Relaxed structures: CuZn(110) on TiO2-ended SrTiO3(001) (cubic perovskite structure)

The metal film is strained to fit the substrate, and the learned potential PET-MAD placed it. DFT then relaxed the substrate's upper half and the film's two nearest planes, with the rest of the film rigid.

The substrate's slab alone (27 O, 9 Sr and 9 Ti atoms), relaxed in r2SCAN+rVV10:
45
Lattice="3.8971 3.8971 0 -7.7941 3.8971 0 0 0 29.8673" pbc="T T F"
O -1.949 1.948 5.5
O 1.948 1.949 5.5
O -1.949 5.846 5.5
Sr 0.001 0.001 5.688
Sr -3.896 3.898 5.688
Sr 0.001 3.898 5.688
O -3.897 1.949 7.447
Ti -1.947 1.949 7.4
O 0 1.949 7.447
Ti 1.95 1.949 7.4
O -5.844 3.897 7.447
O -1.947 3.897 7.447
O 1.95 3.897 7.447
O -3.897 5.846 7.447
Ti -1.947 5.846 7.4
Sr 0 0 9.417
O -1.949 1.948 9.417
O 1.949 1.949 9.417
Sr -3.897 3.897 9.417
Sr 0 3.897 9.417
O -1.949 5.846 9.417
Ti -1.958 1.921 11.331
Ti -5.855 5.818 11.331
Ti -1.958 5.819 11.331
O -3.893 5.864 11.35
O -3.893 1.966 11.351
O 0.004 1.966 11.351
O -5.84 3.911 11.352
O -1.944 3.911 11.352
O 1.953 3.911 11.352
O -1.945 1.965 13.313
O 1.954 1.965 13.313
O -1.945 5.863 13.313
Sr -3.906 3.876 13.424
Sr -0.007 3.874 13.422
Sr -3.905 7.771 13.424
Ti -1.965 1.894 15.149
Ti -5.862 5.79 15.149
Ti -1.964 5.79 15.149
O -3.887 1.992 15.236
O 0.011 1.991 15.236
O -5.833 3.947 15.243
O -1.939 3.945 15.243
O 1.957 3.945 15.242
O -3.883 5.892 15.236

The strained film alone (16 Cu and 16 Zn atoms), relaxed in r2SCAN+rVV10:
32
Lattice="3.8971 3.8971 0 -7.7941 3.8971 0 0 0 29.8673" pbc="T T F"
Zn -0.934 2.946 17.894
Zn -5.805 3.922 17.881
Zn 1.015 4.895 17.893
Zn -3.854 5.869 17.881
Cu -0.441 0.505 18.145
Cu 1.503 2.46 18.148
Cu -3.373 3.438 18.145
Cu -1.419 5.381 18.149
Cu -1.913 1.98 20.101
Cu 0.037 3.93 20.105
Cu -4.84 4.907 20.102
Cu -2.883 6.848 20.103
Zn 0.519 1.495 20.21
Zn -4.349 2.471 20.21
Zn 2.471 3.445 20.21
Zn -2.403 4.416 20.21
Cu -0.529 0.596 22.265
Cu 1.419 2.545 22.265
Zn -1.016 3.032 22.265
Cu -3.452 3.519 22.265
Zn -5.888 4.006 22.265
Zn 0.932 4.98 22.265
Cu -1.504 5.467 22.265
Zn -3.939 5.954 22.265
Zn 0.445 1.57 24.32
Cu -1.991 2.057 24.32
Zn -4.426 2.544 24.32
Zn 2.394 3.519 24.32
Cu -0.042 4.006 24.32
Zn -2.478 4.493 24.32
Cu -4.913 4.98 24.32
Cu -2.965 6.929 24.32

The substrate's slab alone (27 O, 9 Sr and 9 Ti atoms), relaxed in r2SCAN+rVV10:
45
Lattice="3.8971 3.8971 0 -7.7941 3.8971 0 0 0 29.8673" pbc="T T F"
O -1.949 1.948 5.5
O 1.948 1.949 5.5
O -1.949 5.846 5.5
Sr 0.001 0.001 5.688
Sr -3.896 3.898 5.688
Sr 0.001 3.898 5.688
O -3.897 1.949 7.447
Ti -1.947 1.949 7.4
O 0 1.949 7.447
Ti 1.95 1.949 7.4
O -5.844 3.897 7.447
O -1.947 3.897 7.447
O 1.95 3.897 7.447
O -3.897 5.846 7.447
Ti -1.947 5.846 7.4
Sr 0 0 9.417
O -1.949 1.948 9.417
O 1.949 1.949 9.417
Sr -3.897 3.897 9.417
Sr 0 3.897 9.417
O -1.949 5.846 9.417
Ti -1.934 1.936 11.333
Ti -5.831 5.833 11.333
Ti -1.934 5.833 11.333
O -3.904 1.956 11.353
O -0.007 1.956 11.353
O -5.855 3.903 11.353
O -1.958 3.903 11.353
O 1.94 3.903 11.353
O -3.904 5.854 11.353
O -1.961 1.961 13.315
O 1.936 1.961 13.315
O -1.961 5.858 13.315
Sr -3.88 3.88 13.422
Sr 0.018 3.88 13.422
Sr -3.88 7.777 13.422
Ti -1.9 1.9 15.153
O -3.938 1.986 15.243
O -0.041 1.986 15.243
O -5.883 3.938 15.244
O -1.986 3.938 15.244
O 1.911 3.938 15.244
Ti -5.797 5.797 15.153
Ti -1.9 5.797 15.153
O -3.938 5.883 15.243

The strained film alone (16 Cu and 16 Zn atoms), relaxed in r2SCAN+rVV10:
32
Lattice="3.8971 3.8971 0 -7.7941 3.8971 0 0 0 29.8673" pbc="T T F"
Zn -1.344 3.029 17.287
Zn -6.215 4.003 17.287
Zn 0.605 4.977 17.287
Zn -4.266 5.952 17.287
Cu -0.856 0.593 17.519
Cu 1.092 2.542 17.519
Cu -3.779 3.516 17.519
Cu -1.831 5.464 17.519
Cu -2.32 2.057 19.504
Cu -0.372 4.005 19.504
Cu -5.243 4.979 19.504
Cu -3.295 6.928 19.504
Zn 0.115 1.569 19.587
Zn -4.756 2.543 19.587
Zn 2.064 3.518 19.587
Zn -2.808 4.492 19.587
Cu -0.858 0.595 21.656
Cu 1.09 2.543 21.656
Zn -1.345 3.03 21.656
Cu -3.781 3.517 21.656
Zn -6.217 4.005 21.656
Zn 0.603 4.979 21.656
Cu -1.833 5.466 21.656
Zn -4.268 5.953 21.656
Zn 0.116 1.569 23.711
Cu -2.32 2.056 23.712
Zn -4.755 2.543 23.711
Zn 2.065 3.518 23.711
Cu -0.371 4.005 23.712
Zn -2.807 4.492 23.711
Cu -5.243 4.979 23.712
Cu -3.294 6.927 23.712
